Relaxed structures from a DFT study of these cases:
- the reaction Ti(HCOO)* + HCOOH(g) → Ti(HCOO)2* + H* (on O) at a top Ti atom (originally bonded to 5 O) on bare anatase TiO2(101)
- a top Ti atom (originally bonded to 5 O) carrying 2 HCOO (the surface has 2 H on its O atoms) on bare anatase TiO2(101)
- a top Ti atom (originally bonded to 5 O) carrying 1 HCOO (the surface has 1 H on its O atoms) on bare anatase TiO2(101)

They can include metastable forms and reference structures, such as a clean host or a free molecule. Learned potentials proposed many of the starting structures, and made any amorphous part.

A slab (C2H4O132Ti64), relaxed in r2SCAN+rVV10 with the first 48 atoms held:
202
Lattice="12.7285 0 0 -3.7716 12.1569 0 0 0 32.5" pbc="T T F"
O 11.499 0.903 6
O 6.255 2.423 6
O 1.01 3.942 6
O 8.494 5.462 6
O 3.249 6.982 6
O -1.995 8.501 6
O 5.488 10.021 6
O 0.244 11.54 6
O 8.688 0.63 6.66
O 3.443 2.15 6.66
O 10.927 3.67 6.66
O 5.682 5.189 6.66
O 0.438 6.709 6.66
O 7.922 8.229 6.66
O 2.677 9.748 6.66
O -2.568 11.268 6.66
Ti 2.732 0.33 6.878
Ti 10.216 1.849 6.878
Ti 4.971 3.369 6.878
Ti -0.273 4.889 6.878
Ti 7.211 6.408 6.878
Ti 1.966 7.928 6.878
Ti 9.45 9.448 6.878
Ti 4.205 10.967 6.878
Ti 12.449 0.203 7.408
O 1.151 1.494 7.402
Ti 7.205 1.722 7.408
O 8.635 3.014 7.402
Ti 1.96 3.242 7.408
O 3.39 4.533 7.402
Ti 9.444 4.762 7.408
O -1.854 6.053 7.402
Ti 4.199 6.281 7.408
O 5.63 7.573 7.402
Ti -1.045 7.801 7.408
O 0.385 9.092 7.402
Ti 6.439 9.32 7.408
O 7.869 10.612 7.402
Ti 1.194 10.84 7.408
O 2.624 12.132 7.402
O 10.98 1.286 8.378
O 5.735 2.806 8.378
O 0.491 4.326 8.378
O 7.974 5.845 8.378
O 2.73 7.365 8.378
O -2.515 8.884 8.378
O 4.969 10.404 8.378
O -0.276 11.924 8.378
O 9.784 4.511 9.45
O -0.7 7.552 9.445
O 6.777 9.072 9.445
O -3.704 12.113 9.449
O 7.545 1.471 9.459
O 2.31 2.988 9.468
O 4.542 6.017 9.472
O 1.537 10.584 9.452
Ti 11.383 0.996 10.32
Ti 6.143 2.5 10.314
Ti 0.913 4.018 10.323
Ti 8.372 5.542 10.317
Ti 3.15 7.045 10.308
Ti -2.108 8.592 10.318
Ti 5.368 10.114 10.312
Ti 0.127 11.634 10.295
O 4.697 1.226 10.388
O -0.546 2.75 10.38
O 6.931 4.262 10.389
O 1.699 5.782 10.383
O 9.17 7.307 10.373
O 3.931 8.818 10.374
O -1.31 10.349 10.382
O 6.171 11.864 10.382
O 2.378 0.596 10.941
O 9.858 2.115 10.936
O -0.631 5.157 10.926
O 6.846 6.667 10.93
O 1.608 8.19 10.934
O 9.091 9.716 10.928
O 3.845 11.229 10.92
Ti 8.44 0.816 11.019
Ti 3.188 2.341 11.042
O 4.614 3.629 10.962
Ti 10.676 3.869 10.99
Ti 0.181 6.899 10.986
Ti 7.668 8.412 10.977
Ti 2.434 9.915 10.995
Ti -2.829 11.464 10.993
Ti 5.438 5.363 11.057
O 12.234 0.367 11.839
O 9.217 4.915 11.843
O -1.258 7.955 11.833
O 6.206 9.478 11.843
O 0.989 11.005 11.834
O 6.988 1.887 11.852
O 1.75 3.403 11.86
O 3.987 6.449 11.862
O 10.997 3.628 12.949
O 7.973 8.164 12.917
O 8.741 0.557 12.964
O 3.52 2.096 13.012
O 5.751 5.14 13.023
O 0.511 6.66 12.958
O 2.772 9.702 12.975
O -2.501 11.233 12.958
Ti 1.274 10.79 13.718
Ti 12.562 0.137 13.809
Ti 7.308 1.638 13.785
Ti 2.103 3.148 13.835
Ti 9.547 4.674 13.799
Ti 4.321 6.173 13.777
O 10.375 6.418 13.843
Ti -0.921 7.727 13.799
Ti 6.528 9.264 13.774
O -0.138 9.484 13.833
O 5.881 0.351 13.903
O 0.653 1.875 13.872
O 8.106 3.399 13.9
O 2.886 4.911 13.881
O 5.107 7.95 13.907
O 7.352 10.988 13.865
O 11.052 1.247 14.387
O 0.562 4.283 14.431
O 2.791 7.314 14.437
Ti 8.86 7.538 14.418
O -2.451 8.839 14.358
O 5.807 2.751 14.494
Ti -0.868 3.002 14.475
O 8.051 5.786 14.461
Ti 1.351 6.036 14.496
Ti 3.601 9.03 14.533
O 5.043 10.339 14.509
Ti -1.66 10.594 14.485
O -0.208 11.87 14.455
Ti 5.856 12.109 14.545
Ti 4.373 1.47 14.612
Ti 6.644 4.474 14.672
O 8.21 1.048 15.318
O 10.429 4.028 15.332
O -0.05 7.104 15.347
O 7.447 8.583 15.275
O 2.092 10.081 15.299
O -3.073 11.655 15.349
O 2.94 2.537 15.399
O 5.131 5.574 15.401
O -0.5 2.71 16.418
O 9.258 7.342 16.365
O -1.351 10.244 16.42
O 4.712 1.193 16.529
O 1.74 5.755 16.452
O 6.251 11.955 16.455
O 6.903 4.291 16.574
O 3.798 8.779 16.596
Ti 2.35 9.98 17.136
Ti 7.761 8.449 17.219
O 3.239 11.669 17.165
Ti 8.45 0.77 17.29
Ti 10.749 3.851 17.348
Ti 5.44 5.31 17.273
O -1.165 5.565 17.335
O 1.83 0.994 17.419
Ti 3.281 2.238 17.446
O 9.272 2.558 17.408
Ti 0.26 6.833 17.406
O 6.237 7.129 17.359
O 1.051 8.579 17.444
O 8.544 10.132 17.395
Ti -2.773 11.422 17.4
O 4.074 4.029 17.458
O 6.162 9.545 17.599
Ti 0.236 2.177 17.94
Ti 9.937 6.753 17.904
Ti -0.573 9.725 17.924
Ti 2.483 5.195 17.964
Ti 4.883 8.205 18.018
O 0.913 10.974 17.99
Ti 5.524 0.602 18.125
O 6.988 1.841 18.099
O 9.287 4.956 18.078
Ti 6.916 11.29 18.066
O 12.253 0.349 18.176
O 1.776 3.372 18.177
O 4 6.435 18.204
O -1.238 7.908 18.191
Ti 7.899 3.565 18.314
O 8.609 7.685 18.707
O 9.302 0.075 18.782
O 11.671 3.137 18.781
O 1.182 6.128 18.83
O -1.822 10.711 18.805
O 4.197 1.578 18.898
O 6.418 4.768 18.919
O 3.318 9.72 18.962
H 6.225 4.927 19.846
O 2.699 11.718 19.809
O 5.608 8.462 19.895
O 7.009 10.249 19.918
C 3.308 10.642 19.866
O 8.278 3.263 20.057
H 8.716 2.452 20.34
C 6.516 9.206 20.393
H 3.889 10.411 20.768
H 6.894 8.88 21.372
